Relaxed surfaces of AuGa2 (Fm-3m)

Miller indices refer to the conventional cell with roughly a = 6.1 Å. A slab's termination, or an adsorbate's site, needn't be the most stable one. Unless it was free, the lattice is the bulk crystal's, which may come from another functional.

A (221) slab (11 Au and 22 Ga atoms), relaxed in r2SCAN:
33
Lattice="4.3126 0 0 0 12.9379 0 0 0 25.4015" pbc="T T F"
Ga 2.156 1.274 7.351
Au 0 12.776 7.849
Ga 0 5.08 8.194
Ga 2.156 11.265 8.164
Au 2.156 3.65 8.554
Ga 0 2.23 9.041
Ga 2.156 8.736 8.955
Au 0 7.311 9.538
Ga 2.156 5.853 10.073
Ga 0 12.134 10.318
Au 2.156 10.769 10.875
Ga 2.156 2.944 11.124
Ga 0 9.302 11.184
Au 0 1.545 11.62
Ga 2.156 0.154 12.108
Ga 0 6.451 12.107
Au 2.156 5.031 12.701
Ga 0 3.612 13.295
Ga 2.156 9.909 13.294
Au 0 8.518 13.781
Ga 0 0.761 14.217
Ga 2.156 7.119 14.278
Au 2.156 12.232 14.526
Ga 0 10.867 15.084
Ga 2.156 4.21 15.329
Au 0 2.752 15.864
Ga 2.156 1.327 16.447
Ga 0 7.833 16.36
Au 2.156 6.413 16.848
Ga 0 4.983 17.207
Ga 2.156 11.736 17.238
Au 0 10.225 17.552
Ga 2.156 8.789 18.05

A (211) slab (20 Au and 40 Ga atoms), relaxed in r2SCAN:
60
Lattice="8.6253 0 0 0 10.5638 0 0 0 26.6695" pbc="T T F"
Ga 2.156 0.635 7.219
Ga 6.469 1.054 7.446
Au 2.156 3.143 7.585
Ga 4.556 2.701 8.265
Ga 8.382 2.701 8.265
Ga 0.013 7.924 8.428
Ga 4.299 7.924 8.428
Au 4.348 10.521 8.417
Au 8.59 10.521 8.417
Ga 6.469 4.33 9.257
Au 6.469 6.911 9.484
Au 2.156 7.098 9.639
Ga 6.469 9.586 9.636
Ga 2.156 9.71 9.648
Ga 2.156 4.534 9.685
Au 4.367 3.571 10.829
Au 8.571 3.571 10.829
Ga 4.332 6.174 10.824
Ga 8.606 6.174 10.824
Ga 4.322 0.945 10.85
Ga 8.616 0.945 10.85
Ga 2.156 2.687 11.995
Ga 6.469 7.91 12.025
Au 2.156 0.065 12.141
Ga 6.469 2.635 12.066
Ga 2.156 7.974 12.134
Au 6.469 10.551 12.108
Ga 4.315 4.412 13.346
Ga 8.623 4.412 13.346
Au 4.336 7.043 13.335
Au 8.602 7.043 13.335
Ga 4.315 9.673 13.324
Ga 8.623 9.673 13.324
Au 2.156 3.457 14.528
Ga 2.156 6.111 14.535
Ga 6.469 0.887 14.603
Au 6.469 3.534 14.562
Ga 6.469 6.175 14.645
Ga 2.156 0.835 14.675
Ga 4.322 2.576 15.819
Ga 8.616 2.576 15.819
Ga 4.332 7.911 15.846
Ga 8.606 7.911 15.846
Au 4.367 10.514 15.841
Au 8.571 10.514 15.841
Ga 2.156 4.375 17.021
Ga 6.469 4.499 17.034
Au 2.156 6.987 17.03
Ga 2.156 9.551 16.984
Au 6.469 7.174 17.186
Ga 6.469 9.755 17.412
Ga 0.013 6.161 18.242
Ga 4.299 6.161 18.242
Au 4.348 3.564 18.253
Au 8.59 3.564 18.253
Ga 4.556 0.82 18.405
Ga 8.382 0.82 18.405
Au 2.156 0.378 19.085
Ga 6.469 2.467 19.224
Ga 2.156 2.886 19.45

A (311) slab (18 Au and 36 Ga atoms), relaxed in r2SCAN:
54
Lattice="7.4697 0 0 2.4899 8.2581 0 0 0 30.7702" pbc="T T F"
Ga 4.546 0.942 7.635
Au 6.97 0.165 7.653
Ga 6.26 4.875 7.805
Ga 7.388 2.55 8.403
Ga 8.611 6.175 8.473
Au 4.674 3.167 8.961
Au 6.165 7.155 9.007
Ga 2.202 3.856 9.057
Ga 3.729 7.87 9.402
Ga 3.661 1.172 10.349
Ga 4.957 5.293 10.445
Au 1.194 1.952 10.71
Au 2.492 5.971 10.849
Ga 6.18 2.679 11.135
Ga 7.488 6.735 11.242
Ga 0.015 0.041 12.089
Ga 1.255 4.112 12.169
Au 5.003 0.773 12.584
Au 6.258 4.857 12.689
Ga 2.494 1.524 13.022
Ga 3.761 5.606 13.133
Ga 5.009 2.979 14.036
Ga 6.229 7.158 13.968
Au 3.734 7.916 14.394
Au 2.508 3.722 14.487
Ga 6.221 0.397 14.909
Ga 7.479 4.475 14.976
Ga 2.48 6.035 15.795
Ga 1.248 1.855 15.861
Au 7.452 6.788 16.283
Au 6.226 2.595 16.376
Ga 4.951 7.531 16.735
Ga 3.731 3.353 16.802
Ga 6.198 4.905 17.638
Ga 4.975 0.728 17.749
Au 3.701 5.653 18.082
Au 2.466 1.479 18.186
Ga 8.705 6.398 18.601
Ga 7.455 2.211 18.681
Ga 2.471 3.775 19.528
Ga 3.78 7.832 19.635
Au 7.468 4.539 19.921
Au 6.276 0.3 20.06
Ga 5.003 5.217 20.325
Ga 3.808 1.08 20.421
Ga 6.23 2.64 21.368
Ga 7.757 6.654 21.714
Au 3.794 3.355 21.763
Au 5.286 7.343 21.81
Ga 1.349 4.336 22.297
Ga 2.571 7.96 22.368
Ga 3.699 5.635 22.965
Ga 2.924 1.31 23.135
Au 7.97 2.087 23.117
